Relaxed structures: Cs2PbCl2Br2

Films of Cs2PbCl2Br2 with (100) faces were cut to different thicknesses. Each has the bulk's composition, and bare surfaces. Indices refer to the conventional cell of the ordered crystal (I4/mmm). The in-plane lattice was held at the bulk's, and all atoms relaxed.

The (100) surface of Cs2PbCl2Br2 (I4/mmm), 5.6 Å film, relaxed in HSE06:
14
Lattice="18.3015 0 0 0 5.6812 0 0 0 15.7964" pbc="T T F"
Pb 9.151 2.841 6.452
Cl 9.151 0 6.55
Cl 0 0 6.673
Br 6.138 2.841 6.673
Br 12.164 2.841 6.673
Cs 2.563 2.841 6.973
Cs 15.739 2.841 6.973
Cs 6.588 0 8.823
Cs 11.714 0 8.823
Br 3.013 0 9.123
Br 15.289 0 9.123
Cl 9.151 2.841 9.123
Cl 0 2.841 9.246
Pb 0 0 9.344

The (100) surface of Cs2PbCl2Br2 (I4/mmm), 5.6 Å film, relaxed in PBEsol:
14
Lattice="17.8695 0 0 0 5.5928 0 0 0 15.7964" pbc="T T F"
Pb 8.935 2.796 6.423
Cl 8.935 0 6.516
Cl 0 0 6.708
Br 5.963 2.796 6.699
Br 11.906 2.796 6.699
Cs 2.467 2.796 7.001
Cs 15.403 2.796 7.001
Cs 6.468 0 8.795
Cs 11.401 0 8.795
Br 2.971 0 9.097
Br 14.898 0 9.097
Cl 8.935 2.796 9.089
Cl 0 2.796 9.281
Pb 0 0 9.374

The (100) surface of Cs2PbCl2Br2 (I4/mmm), 5.6 Å film, relaxed in r2SCAN:
14
Lattice="18.1709 0 0 0 5.6507 0 0 0 15.7964" pbc="T T F"
Pb 9.085 2.825 6.412
Cl 9.085 0 6.535
Cl 0 0 6.703
Br 6.08 2.825 6.679
Br 12.091 2.825 6.679
Cs 2.515 2.825 6.949
Cs 15.656 2.825 6.949
Cs 6.57 0 8.847
Cs 11.6 0 8.847
Br 3.005 0 9.117
Br 15.166 0 9.117
Cl 9.085 2.825 9.094
Cl 0 2.825 9.261
Pb 0 0 9.384

The (100) surface of Cs2PbCl2Br2 (I4/mmm), 11.2 Å film, relaxed in HSE06:
28
Lattice="18.3015 0 0 0 5.6812 0 0 0 21.3892" pbc="T T F"
Pb 9.151 2.841 6.395
Cl 0 0 6.526
Cl 9.151 0 6.613
Br 6.153 2.841 6.735
Br 12.148 2.841 6.735
Cs 2.616 2.841 6.97
Cs 15.685 2.841 6.97
Cs 6.664 0 9.087
Cs 11.637 0 9.087
Cl 9.151 2.841 9.084
Pb 0 0 9.275
Br 3.014 0 9.285
Br 15.288 0 9.285
Cl 0 2.841 9.39
Cl 9.151 0 11.999
Br 6.137 2.841 12.104
Pb 9.151 2.841 12.114
Br 12.165 2.841 12.104
Cl 0 0 12.305
Cs 2.486 2.841 12.302
Cs 15.815 2.841 12.302
Cs 6.535 0 14.419
Cs 11.767 0 14.419
Br 2.997 0 14.654
Br 15.304 0 14.654
Cl 0 2.841 14.776
Cl 9.151 2.841 14.863
Pb 0 0 14.994

The (100) surface of Cs2PbCl2Br2 (I4/mmm), 11.2 Å film, relaxed in PBEsol:
28
Lattice="17.8695 0 0 0 5.5928 0 0 0 21.3892" pbc="T T F"
Pb 8.935 2.796 6.409
Cl 0 0 6.609
Cl 8.935 0 6.662
Br 5.984 2.796 6.822
Br 11.886 2.796 6.822
Cs 2.519 2.796 7.099
Cs 15.351 2.796 7.099
Cs 6.533 0 9.113
Cs 11.337 0 9.113
Cl 8.935 2.796 9.093
Pb 0 0 9.354
Br 2.976 0 9.365
Br 14.893 0 9.365
Cl 0 2.796 9.51
Cl 8.935 0 11.879
Br 5.958 2.796 12.024
Pb 8.935 2.796 12.035
Br 11.911 2.796 12.024
Cl 0 0 12.296
Cs 2.402 2.796 12.276
Cs 15.467 2.796 12.276
Cs 6.416 0 14.29
Cs 11.454 0 14.29
Br 2.951 0 14.568
Br 14.919 0 14.568
Cl 0 2.796 14.727
Cl 8.935 2.796 14.78
Pb 0 0 14.98

The (100) surface of Cs2PbCl2Br2 (I4/mmm), 11.2 Å film, relaxed in r2SCAN:
28
Lattice="18.1709 0 0 0 5.6507 0 0 0 21.3892" pbc="T T F"
Pb 9.085 2.825 6.389
Cl 0 0 6.557
Cl 9.085 0 6.652
Br 6.097 2.825 6.783
Br 12.073 2.825 6.783
Cs 2.568 2.825 7.011
Cs 15.603 2.825 7.011
Cs 6.635 0 9.143
Cs 11.536 0 9.143
Cl 9.085 2.825 9.086
Pb 0 0 9.325
Br 3.008 0 9.362
Br 15.163 0 9.362
Cl 0 2.825 9.451
Cl 9.085 0 11.938
Br 6.078 2.825 12.027
Br 12.093 2.825 12.027
Pb 9.085 2.825 12.065
Cs 2.45 2.825 12.246
Cs 15.72 2.825 12.246
Cl 0 0 12.303
Cs 6.517 0 14.378
Cs 11.654 0 14.378
Br 2.988 0 14.606
Br 15.183 0 14.606
Cl 0 2.825 14.738
Cl 9.085 2.825 14.832
Pb 0 0 15

The (100) surface of Cs2PbCl2Br2 (I4/mmm), 14.0 Å film, relaxed in HSE06:
35
Lattice="18.3015 0 0 0 5.6812 0 0 0 24.1856" pbc="T T F"
Cl 0 0 6.369
Pb 9.151 2.841 6.498
Cl 9.151 0 6.759
Br 6.166 2.841 6.838
Br 12.136 2.841 6.838
Cs 2.617 2.841 6.875
Cs 15.685 2.841 6.875
Pb 0 0 9.174
Cl 9.151 2.841 9.214
Br 3.013 0 9.262
Cs 6.652 0 9.265
Cs 11.65 0 9.265
Br 15.288 0 9.262
Cl 0 2.841 9.312
Cl 0 0 12.093
Cl 9.151 0 12.093
Cs 2.517 2.841 12.093
Br 6.145 2.841 12.093
Pb 9.151 2.841 12.093
Br 12.156 2.841 12.093
Cs 15.785 2.841 12.093
Br 3.013 0 14.923
Cs 6.652 0 14.921
Cs 11.65 0 14.921
Br 15.288 0 14.923
Cl 0 2.841 14.874
Pb 0 0 15.011
Cl 9.151 2.841 14.972
Cs 2.617 2.841 17.31
Br 6.166 2.841 17.348
Br 12.136 2.841 17.348
Cs 15.685 2.841 17.31
Cl 9.151 0 17.427
Pb 9.151 2.841 17.688
Cl 0 0 17.817

The (100) surface of Cs2PbCl2Br2 (I4/mmm), 14.0 Å film, relaxed in PBEsol:
35
Lattice="17.8695 0 0 0 5.5928 0 0 0 24.1856" pbc="T T F"
Cl 0 0 6.436
Pb 8.935 2.796 6.564
Cl 8.935 0 6.864
Cs 2.528 2.796 7.005
Br 5.996 2.796 6.986
Br 11.873 2.796 6.986
Cs 15.342 2.796 7.005
Pb 0 0 9.224
Br 2.974 0 9.331
Cs 6.525 0 9.347
Cs 11.344 0 9.347
Br 14.895 0 9.331
Cl 8.935 2.796 9.266
Cl 0 2.796 9.42
Cl 0 0 12.093
Cl 8.935 0 12.093
Cs 2.433 2.796 12.093
Br 5.965 2.796 12.093
Pb 8.935 2.796 12.093
Br 11.904 2.796 12.093
Cs 15.437 2.796 12.093
Cs 6.525 0 14.839
Cs 11.344 0 14.839
Cl 0 2.796 14.766
Br 2.974 0 14.854
Br 14.895 0 14.854
Cl 8.935 2.796 14.92
Pb 0 0 14.962
Cs 2.528 2.796 17.18
Br 5.996 2.796 17.199
Br 11.873 2.796 17.199
Cs 15.342 2.796 17.18
Cl 8.935 0 17.322
Pb 8.935 2.796 17.621
Cl 0 0 17.75

The (100) surface of Cs2PbCl2Br2 (I4/mmm), 14.0 Å film, relaxed in r2SCAN:
35
Lattice="18.1709 0 0 0 5.6507 0 0 0 24.1856" pbc="T T F"
Cl 0 0 6.381
Pb 9.085 2.825 6.514
Cl 9.085 0 6.811
Cs 2.57 2.825 6.912
Br 6.109 2.825 6.913
Br 12.062 2.825 6.913
Cs 15.6 2.825 6.912
Pb 0 0 9.197
Cl 9.085 2.825 9.231
Br 3.007 0 9.315
Cs 6.625 0 9.328
Cs 11.546 0 9.328
Br 15.164 0 9.315
Cl 0 2.825 9.368
Cl 0 0 12.093
Cl 9.085 0 12.093
Cs 2.478 2.825 12.093
Br 6.084 2.825 12.093
Pb 9.085 2.825 12.093
Br 12.087 2.825 12.093
Cs 15.693 2.825 12.093
Cl 0 2.825 14.818
Br 3.007 0 14.871
Cs 6.625 0 14.857
Cs 11.546 0 14.857
Br 15.164 0 14.871
Pb 0 0 14.988
Cl 9.085 2.825 14.955
Cs 2.57 2.825 17.273
Br 6.109 2.825 17.272
Br 12.062 2.825 17.272
Cs 15.6 2.825 17.273
Cl 9.085 0 17.374
Pb 9.085 2.825 17.672
Cl 0 0 17.805
